Relaxed surfaces of Pt2Ru3 (P63/mmc)

Miller indices refer to the conventional cell with roughly a = 2.7 Å, c = 22.4 Å. A slab's termination, or an adsorbate's site, needn't be the most stable one. Unless it was free, the lattice is the bulk crystal's, which may come from another functional.

A (0001) slab (4 Pt and 6 Ru atoms), relaxed in r2SCAN:
10
Lattice="2.7153 0 0 -1.3577 2.3516 0 0 0 34.3038" pbc="T T F"
Pt 1.358 0.784 7.23
Ru 0 0 9.518
Ru 0 1.568 11.575
Ru 0 0 13.653
Pt 1.358 0.784 15.943
Pt 0 1.568 18.36
Ru 0 0 20.65
Ru 1.358 0.784 22.729
Ru 0 0 24.786
Pt 0 1.568 27.074
